Relaxed structures from a DFT study of PtAl2 (Fm-3m); fluorite-type structure, in tension along [100]

They can include metastable forms, forms that only their symmetry keeps from distorting, and reference structures, such as a clean host or a free molecule. Many lattices were held, and may come from another functional.

The crystal (PtAl2), relaxed in r2SCAN with its tensile strain held at 1% and its other strains free:
{"group": "I4/mmm", "cell": {"a": 4.155, "c": 5.958}, "sites": [["Al", "4d", 0, 0.5, 0.25], ["Pt", "2a", 0, 0, 0]]}

The crystal (PtAl2), relaxed in r2SCAN with its tensile strain held at 2.5% and its other strains free:
{"group": "I4/mmm", "cell": {"a": 4.131, "c": 6.046}, "sites": [["Al", "4d", 0, 0.5, 0.25], ["Pt", "2a", 0, 0, 0]]}

The crystal (PtAl2), relaxed in r2SCAN with its tensile strain held at 5% and its other strains free:
{"group": "I4/mmm", "cell": {"a": 4.092, "c": 6.194}, "sites": [["Al", "4d", 0, 0.5, 0.25], ["Pt", "2a", 0, 0, 0]]}

The crystal (PtAl2), relaxed in r2SCAN with its tensile strain held at 7.5% and its other strains free:
{"group": "I4/mmm", "cell": {"a": 4.054, "c": 6.341}, "sites": [["Al", "4d", 0, 0.5, 0.25], ["Pt", "2a", 0, 0, 0]]}

The crystal (PtAl2), relaxed in r2SCAN with its tensile strain held at 10% and its other strains free:
{"group": "I4/mmm", "cell": {"a": 4.016, "c": 6.489}, "sites": [["Al", "4d", 0, 0.5, 0.25], ["Pt", "2a", 0, 0, 0]]}

The crystal (PtAl2), relaxed in r2SCAN with its tensile strain held at 12.5% and its other strains free:
{"group": "I4/mmm", "cell": {"a": 3.978, "c": 6.636}, "sites": [["Al", "4d", 0, 0.5, 0.25], ["Pt", "2a", 0, 0, 0]]}

The crystal (PtAl2), relaxed in r2SCAN with its tensile strain held at 15% and its other strains free:
{"group": "I4/mmm", "cell": {"a": 3.943, "c": 6.784}, "sites": [["Al", "4d", 0, 0.5, 0.25], ["Pt", "2a", 0, 0, 0]]}

The crystal (PtAl2), relaxed in r2SCAN with its tensile strain held at 17.5% and its other strains free:
{"group": "I4/mmm", "cell": {"a": 3.909, "c": 6.931}, "sites": [["Al", "4d", 0, 0.5, 0.25], ["Pt", "2a", 0, 0, 0]]}

The crystal (PtAl2), relaxed in r2SCAN with its tensile strain held at 20% and its other strains free:
{"group": "I4/mmm", "cell": {"a": 3.878, "c": 7.079}, "sites": [["Al", "4d", 0, 0.5, 0.25], ["Pt", "2a", 0, 0, 0]]}

The crystal (PtAl2), relaxed in r2SCAN with its tensile strain held at 22.5% and its other strains free:
{"group": "I4/mmm", "cell": {"a": 3.85, "c": 7.226}, "sites": [["Al", "4d", 0, 0.5, 0.25], ["Pt", "2a", 0, 0, 0]]}

The crystal (PtAl2), relaxed in r2SCAN with its tensile strain held at 25% and its other strains free:
{"group": "I4/mmm", "cell": {"a": 3.826, "c": 7.374}, "sites": [["Al", "4d", 0, 0.5, 0.25], ["Pt", "2a", 0, 0, 0]]}

The crystal (PtAl2), relaxed in r2SCAN with its tensile strain held at 27.5% and its other strains free:
{"group": "I4/mmm", "cell": {"a": 3.802, "c": 7.521}, "sites": [["Al", "4d", 0, 0.5, 0.25], ["Pt", "2a", 0, 0, 0]]}

The crystal (PtAl2), relaxed in r2SCAN with its tensile strain held at 30% and its other strains free:
{"group": "I4/mmm", "cell": {"a": 3.781, "c": 7.669}, "sites": [["Al", "4d", 0, 0.5, 0.25], ["Pt", "2a", 0, 0, 0]]}

The crystal (PtAl2), relaxed in r2SCAN with its tensile strain held at 32.5% and its other strains free:
{"group": "I4/mmm", "cell": {"a": 3.763, "c": 7.816}, "sites": [["Al", "4d", 0, 0.5, 0.25], ["Pt", "2a", 0, 0, 0]]}

The crystal (PtAl2), relaxed in r2SCAN with its tensile strain held at 35% and its other strains free:
{"group": "I4/mmm", "cell": {"a": 3.751, "c": 7.964}, "sites": [["Al", "4d", 0, 0.5, 0.25], ["Pt", "2a", 0, 0, 0]]}

The crystal (PtAl2), relaxed in r2SCAN with its tensile strain held at 37.5% and its other strains free:
{"group": "I4/mmm", "cell": {"a": 3.735, "c": 8.111}, "sites": [["Al", "4d", 0, 0.5, 0.25], ["Pt", "2a", 0, 0, 0]]}

The crystal (PtAl2), relaxed in r2SCAN with its tensile strain held at 40% and its other strains free:
{"group": "I4/mmm", "cell": {"a": 3.721, "c": 8.259}, "sites": [["Al", "4d", 0, 0.5, 0.25], ["Pt", "2a", 0, 0, 0]]}

The crystal (PtAl2), relaxed in r2SCAN with its tensile strain held at 42.5% and its other strains free:
{"group": "I4/mmm", "cell": {"a": 3.708, "c": 8.406}, "sites": [["Al", "4d", 0, 0.5, 0.25], ["Pt", "2a", 0, 0, 0]]}

The crystal (PtAl2), relaxed in r2SCAN with its tensile strain held at 45% and its other strains free:
{"group": "I4/mmm", "cell": {"a": 3.696, "c": 8.554}, "sites": [["Al", "4d", 0, 0.5, 0.25], ["Pt", "2a", 0, 0, 0]]}

The crystal (PtAl2), relaxed in r2SCAN with its tensile strain held at 47.5% and its other strains free:
{"group": "I4/mmm", "cell": {"a": 3.684, "c": 8.701}, "sites": [["Al", "4d", 0, 0.5, 0.25], ["Pt", "2a", 0, 0, 0]]}

The crystal (PtAl2), relaxed in r2SCAN with its tensile strain held at 50% and its other strains free:
{"group": "I4/mmm", "cell": {"a": 3.673, "c": 8.848}, "sites": [["Al", "4d", 0, 0.5, 0.25], ["Pt", "2a", 0, 0, 0]]}

The crystal (PtAl2), relaxed in r2SCAN with its tensile strain held at 52.5% and its other strains free:
{"group": "I4/mmm", "cell": {"a": 3.663, "c": 8.996}, "sites": [["Al", "4d", 0, 0.5, 0.25], ["Pt", "2a", 0, 0, 0]]}

The crystal (PtAl2), relaxed in r2SCAN with its tensile strain held at 57.5% and its other strains free:
{"group": "I4/mmm", "cell": {"a": 3.645, "c": 9.291}, "sites": [["Al", "4d", 0, 0.5, 0.25], ["Pt", "2a", 0, 0, 0]]}

The crystal (PtAl2), relaxed in r2SCAN with its tensile strain held at 60% and its other strains free:
{"group": "I4/mmm", "cell": {"a": 3.635, "c": 9.438}, "sites": [["Al", "4d", 0, 0.5, 0.25], ["Pt", "2a", 0, 0, 0]]}

The crystal (PtAl2), relaxed in r2SCAN with its tensile strain held at 62.5% and its other strains free:
{"group": "I4/mmm", "cell": {"a": 3.623, "c": 9.586}, "sites": [["Al", "4d", 0, 0.5, 0.25], ["Pt", "2a", 0, 0, 0]]}

The crystal (PtAl2), relaxed in r2SCAN with its tensile strain held at 55% and its other strains free:
{"group": "I4/mmm", "cell": {"a": 3.654, "c": 9.143}, "sites": [["Al", "4d", 0, 0.5, 0.25], ["Pt", "2a", 0, 0, 0]]}

The crystal (PtAl2), relaxed in PBEsol with its tensile strain held at 1% and its other strains free:
{"group": "I4/mmm", "cell": {"a": 4.153, "c": 5.955}, "sites": [["Al", "4d", 0, 0.5, 0.25], ["Pt", "2a", 0, 0, 0]]}

The crystal (PtAl2), relaxed in PBEsol with its tensile strain held at 2.5% and its other strains free:
{"group": "I4/mmm", "cell": {"a": 4.129, "c": 6.044}, "sites": [["Al", "4d", 0, 0.5, 0.25], ["Pt", "2a", 0, 0, 0]]}

The crystal (PtAl2), relaxed in PBEsol with its tensile strain held at 5% and its other strains free:
{"group": "I4/mmm", "cell": {"a": 4.09, "c": 6.191}, "sites": [["Al", "4d", 0, 0.5, 0.25], ["Pt", "2a", 0, 0, 0]]}

The crystal (PtAl2), relaxed in PBEsol with its tensile strain held at 7.5% and its other strains free:
{"group": "I4/mmm", "cell": {"a": 4.051, "c": 6.338}, "sites": [["Al", "4d", 0, 0.5, 0.25], ["Pt", "2a", 0, 0, 0]]}

The crystal (PtAl2), relaxed in PBEsol with its tensile strain held at 10% and its other strains free:
{"group": "I4/mmm", "cell": {"a": 4.012, "c": 6.486}, "sites": [["Al", "4d", 0, 0.5, 0.25], ["Pt", "2a", 0, 0, 0]]}

The crystal (PtAl2), relaxed in PBEsol with its tensile strain held at 12.5% and its other strains free:
{"group": "I4/mmm", "cell": {"a": 3.973, "c": 6.633}, "sites": [["Al", "4d", 0, 0.5, 0.25], ["Pt", "2a", 0, 0, 0]]}

The crystal (PtAl2), relaxed in PBEsol with its tensile strain held at 15% and its other strains free:
{"group": "I4/mmm", "cell": {"a": 3.938, "c": 6.781}, "sites": [["Al", "4d", 0, 0.5, 0.25], ["Pt", "2a", 0, 0, 0]]}

The crystal (PtAl2), relaxed in PBEsol with its tensile strain held at 17.5% and its other strains free:
{"group": "I4/mmm", "cell": {"a": 3.903, "c": 6.928}, "sites": [["Al", "4d", 0, 0.5, 0.25], ["Pt", "2a", 0, 0, 0]]}

The crystal (PtAl2), relaxed in PBEsol with its tensile strain held at 20% and its other strains free:
{"group": "I4/mmm", "cell": {"a": 3.871, "c": 7.075}, "sites": [["Al", "4d", 0, 0.5, 0.25], ["Pt", "2a", 0, 0, 0]]}

The crystal (PtAl2), relaxed in PBEsol with its tensile strain held at 22.5% and its other strains free:
{"group": "I4/mmm", "cell": {"a": 3.842, "c": 7.223}, "sites": [["Al", "4d", 0, 0.5, 0.25], ["Pt", "2a", 0, 0, 0]]}

The crystal (PtAl2), relaxed in PBEsol with its tensile strain held at 25% and its other strains free:
{"group": "I4/mmm", "cell": {"a": 3.818, "c": 7.37}, "sites": [["Al", "4d", 0, 0.5, 0.25], ["Pt", "2a", 0, 0, 0]]}

The crystal (PtAl2), relaxed in PBEsol with its tensile strain held at 27.5% and its other strains free:
{"group": "I4/mmm", "cell": {"a": 3.794, "c": 7.518}, "sites": [["Al", "4d", 0, 0.5, 0.25], ["Pt", "2a", 0, 0, 0]]}

The crystal (PtAl2), relaxed in PBEsol with its tensile strain held at 30% and its other strains free:
{"group": "I4/mmm", "cell": {"a": 3.772, "c": 7.665}, "sites": [["Al", "4d", 0, 0.5, 0.25], ["Pt", "2a", 0, 0, 0]]}

The crystal (PtAl2), relaxed in PBEsol with its tensile strain held at 32.5% and its other strains free:
{"group": "I4/mmm", "cell": {"a": 3.753, "c": 7.812}, "sites": [["Al", "4d", 0, 0.5, 0.25], ["Pt", "2a", 0, 0, 0]]}

The crystal (PtAl2), relaxed in PBEsol with its tensile strain held at 35% and its other strains free:
{"group": "I4/mmm", "cell": {"a": 3.741, "c": 7.96}, "sites": [["Al", "4d", 0, 0.5, 0.25], ["Pt", "2a", 0, 0, 0]]}

The crystal (PtAl2), relaxed in PBEsol with its tensile strain held at 37.5% and its other strains free:
{"group": "I4/mmm", "cell": {"a": 3.726, "c": 8.107}, "sites": [["Al", "4d", 0, 0.5, 0.25], ["Pt", "2a", 0, 0, 0]]}

The crystal (PtAl2), relaxed in PBEsol with its tensile strain held at 40% and its other strains free:
{"group": "I4/mmm", "cell": {"a": 3.712, "c": 8.255}, "sites": [["Al", "4d", 0, 0.5, 0.25], ["Pt", "2a", 0, 0, 0]]}

The crystal (PtAl2), relaxed in PBEsol with its tensile strain held at 42.5% and its other strains free:
{"group": "I4/mmm", "cell": {"a": 3.698, "c": 8.402}, "sites": [["Al", "4d", 0, 0.5, 0.25], ["Pt", "2a", 0, 0, 0]]}

The crystal (PtAl2), relaxed in PBEsol with its tensile strain held at 45% and its other strains free:
{"group": "I4/mmm", "cell": {"a": 3.687, "c": 8.549}, "sites": [["Al", "4d", 0, 0.5, 0.25], ["Pt", "2a", 0, 0, 0]]}

The crystal (PtAl2), relaxed in PBEsol with its tensile strain held at 47.5% and its other strains free:
{"group": "I4/mmm", "cell": {"a": 3.675, "c": 8.697}, "sites": [["Al", "4d", 0, 0.5, 0.25], ["Pt", "2a", 0, 0, 0]]}

The crystal (PtAl2), relaxed in PBEsol with its tensile strain held at 50% and its other strains free:
{"group": "I4/mmm", "cell": {"a": 3.664, "c": 8.844}, "sites": [["Al", "4d", 0, 0.5, 0.25], ["Pt", "2a", 0, 0, 0]]}

The crystal (PtAl2), relaxed in PBEsol with its tensile strain held at 52.5% and its other strains free:
{"group": "I4/mmm", "cell": {"a": 3.654, "c": 8.992}, "sites": [["Al", "4d", 0, 0.5, 0.25], ["Pt", "2a", 0, 0, 0]]}

The crystal (PtAl2), relaxed in PBEsol with its tensile strain held at 57.5% and its other strains free:
{"group": "I4/mmm", "cell": {"a": 3.636, "c": 9.286}, "sites": [["Al", "4d", 0, 0.5, 0.25], ["Pt", "2a", 0, 0, 0]]}

The crystal (PtAl2), relaxed in PBEsol with its tensile strain held at 60% and its other strains free:
{"group": "I4/mmm", "cell": {"a": 3.624, "c": 9.434}, "sites": [["Al", "4d", 0, 0.5, 0.25], ["Pt", "2a", 0, 0, 0]]}

The crystal (PtAl2), relaxed in PBEsol with its tensile strain held at 55% and its other strains free:
{"group": "I4/mmm", "cell": {"a": 3.644, "c": 9.139}, "sites": [["Al", "4d", 0, 0.5, 0.25], ["Pt", "2a", 0, 0, 0]]}

The crystal (PtAl2), relaxed in RPBE with its tensile strain held at 1% and its other strains free:
{"group": "I4/mmm", "cell": {"a": 4.21, "c": 6.037}, "sites": [["Al", "4d", 0, 0.5, 0.25], ["Pt", "2a", 0, 0, 0]]}

The crystal (PtAl2), relaxed in RPBE with its tensile strain held at 2.5% and its other strains free:
{"group": "I4/mmm", "cell": {"a": 4.185, "c": 6.126}, "sites": [["Al", "4d", 0, 0.5, 0.25], ["Pt", "2a", 0, 0, 0]]}

The crystal (PtAl2), relaxed in RPBE with its tensile strain held at 5% and its other strains free:
{"group": "I4/mmm", "cell": {"a": 4.145, "c": 6.276}, "sites": [["Al", "4d", 0, 0.5, 0.25], ["Pt", "2a", 0, 0, 0]]}

The crystal (PtAl2), relaxed in RPBE with its tensile strain held at 7.5% and its other strains free:
{"group": "I4/mmm", "cell": {"a": 4.107, "c": 6.425}, "sites": [["Al", "4d", 0, 0.5, 0.25], ["Pt", "2a", 0, 0, 0]]}

The crystal (PtAl2), relaxed in RPBE with its tensile strain held at 10% and its other strains free:
{"group": "I4/mmm", "cell": {"a": 4.068, "c": 6.575}, "sites": [["Al", "4d", 0, 0.5, 0.25], ["Pt", "2a", 0, 0, 0]]}

The crystal (PtAl2), relaxed in RPBE with its tensile strain held at 12.5% and its other strains free:
{"group": "I4/mmm", "cell": {"a": 4.03, "c": 6.724}, "sites": [["Al", "4d", 0, 0.5, 0.25], ["Pt", "2a", 0, 0, 0]]}

The crystal (PtAl2), relaxed in RPBE with its tensile strain held at 15% and its other strains free:
{"group": "I4/mmm", "cell": {"a": 3.994, "c": 6.874}, "sites": [["Al", "4d", 0, 0.5, 0.25], ["Pt", "2a", 0, 0, 0]]}

The crystal (PtAl2), relaxed in RPBE with its tensile strain held at 17.5% and its other strains free:
{"group": "I4/mmm", "cell": {"a": 3.96, "c": 7.023}, "sites": [["Al", "4d", 0, 0.5, 0.25], ["Pt", "2a", 0, 0, 0]]}

The crystal (PtAl2), relaxed in RPBE with its tensile strain held at 20% and its other strains free:
{"group": "I4/mmm", "cell": {"a": 3.929, "c": 7.172}, "sites": [["Al", "4d", 0, 0.5, 0.25], ["Pt", "2a", 0, 0, 0]]}

The crystal (PtAl2), relaxed in RPBE with its tensile strain held at 22.5% and its other strains free:
{"group": "I4/mmm", "cell": {"a": 3.898, "c": 7.322}, "sites": [["Al", "4d", 0, 0.5, 0.25], ["Pt", "2a", 0, 0, 0]]}

The crystal (PtAl2), relaxed in RPBE with its tensile strain held at 25% and its other strains free:
{"group": "I4/mmm", "cell": {"a": 3.875, "c": 7.471}, "sites": [["Al", "4d", 0, 0.5, 0.25], ["Pt", "2a", 0, 0, 0]]}

The crystal (PtAl2), relaxed in RPBE with its tensile strain held at 27.5% and its other strains free:
{"group": "I4/mmm", "cell": {"a": 3.852, "c": 7.621}, "sites": [["Al", "4d", 0, 0.5, 0.25], ["Pt", "2a", 0, 0, 0]]}

The crystal (PtAl2), relaxed in RPBE with its tensile strain held at 30% and its other strains free:
{"group": "I4/mmm", "cell": {"a": 3.83, "c": 7.77}, "sites": [["Al", "4d", 0, 0.5, 0.25], ["Pt", "2a", 0, 0, 0]]}

The crystal (PtAl2), relaxed in RPBE with its tensile strain held at 32.5% and its other strains free:
{"group": "I4/mmm", "cell": {"a": 3.812, "c": 7.92}, "sites": [["Al", "4d", 0, 0.5, 0.25], ["Pt", "2a", 0, 0, 0]]}

The crystal (PtAl2), relaxed in RPBE with its tensile strain held at 35% and its other strains free:
{"group": "I4/mmm", "cell": {"a": 3.799, "c": 8.069}, "sites": [["Al", "4d", 0, 0.5, 0.25], ["Pt", "2a", 0, 0, 0]]}

The crystal (PtAl2), relaxed in RPBE with its tensile strain held at 37.5% and its other strains free:
{"group": "I4/mmm", "cell": {"a": 3.787, "c": 8.218}, "sites": [["Al", "4d", 0, 0.5, 0.25], ["Pt", "2a", 0, 0, 0]]}

The crystal (PtAl2), relaxed in RPBE with its tensile strain held at 40% and its other strains free:
{"group": "I4/mmm", "cell": {"a": 3.772, "c": 8.368}, "sites": [["Al", "4d", 0, 0.5, 0.25], ["Pt", "2a", 0, 0, 0]]}

The crystal (PtAl2), relaxed in RPBE with its tensile strain held at 42.5% and its other strains free:
{"group": "I4/mmm", "cell": {"a": 3.759, "c": 8.517}, "sites": [["Al", "4d", 0, 0.5, 0.25], ["Pt", "2a", 0, 0, 0]]}

The crystal (PtAl2), relaxed in RPBE with its tensile strain held at 45% and its other strains free:
{"group": "I4/mmm", "cell": {"a": 3.75, "c": 8.667}, "sites": [["Al", "4d", 0, 0.5, 0.25], ["Pt", "2a", 0, 0, 0]]}

The crystal (PtAl2), relaxed in RPBE with its tensile strain held at 47.5% and its other strains free:
{"group": "I4/mmm", "cell": {"a": 3.739, "c": 8.816}, "sites": [["Al", "4d", 0, 0.5, 0.25], ["Pt", "2a", 0, 0, 0]]}

The crystal (PtAl2), relaxed in RPBE with its tensile strain held at 50% and its other strains free:
{"group": "I4/mmm", "cell": {"a": 3.729, "c": 8.966}, "sites": [["Al", "4d", 0, 0.5, 0.25], ["Pt", "2a", 0, 0, 0]]}

The crystal (PtAl2), relaxed in RPBE with its tensile strain held at 55% and its other strains free:
{"group": "I4/mmm", "cell": {"a": 3.712, "c": 9.264}, "sites": [["Al", "4d", 0, 0.5, 0.25], ["Pt", "2a", 0, 0, 0]]}

The crystal (PtAl2), relaxed in RPBE with its tensile strain held at 57.5% and its other strains free:
{"group": "I4/mmm", "cell": {"a": 3.703, "c": 9.414}, "sites": [["Al", "4d", 0, 0.5, 0.25], ["Pt", "2a", 0, 0, 0]]}

The crystal (PtAl2), relaxed in RPBE with its tensile strain held at 60% and its other strains free:
{"group": "I4/mmm", "cell": {"a": 3.694, "c": 9.563}, "sites": [["Al", "4d", 0, 0.5, 0.25], ["Pt", "2a", 0, 0, 0]]}

The crystal (PtAl2), relaxed in RPBE with its tensile strain held at 52.5% and its other strains free:
{"group": "I4/mmm", "cell": {"a": 3.72, "c": 9.115}, "sites": [["Al", "4d", 0, 0.5, 0.25], ["Pt", "2a", 0, 0, 0]]}
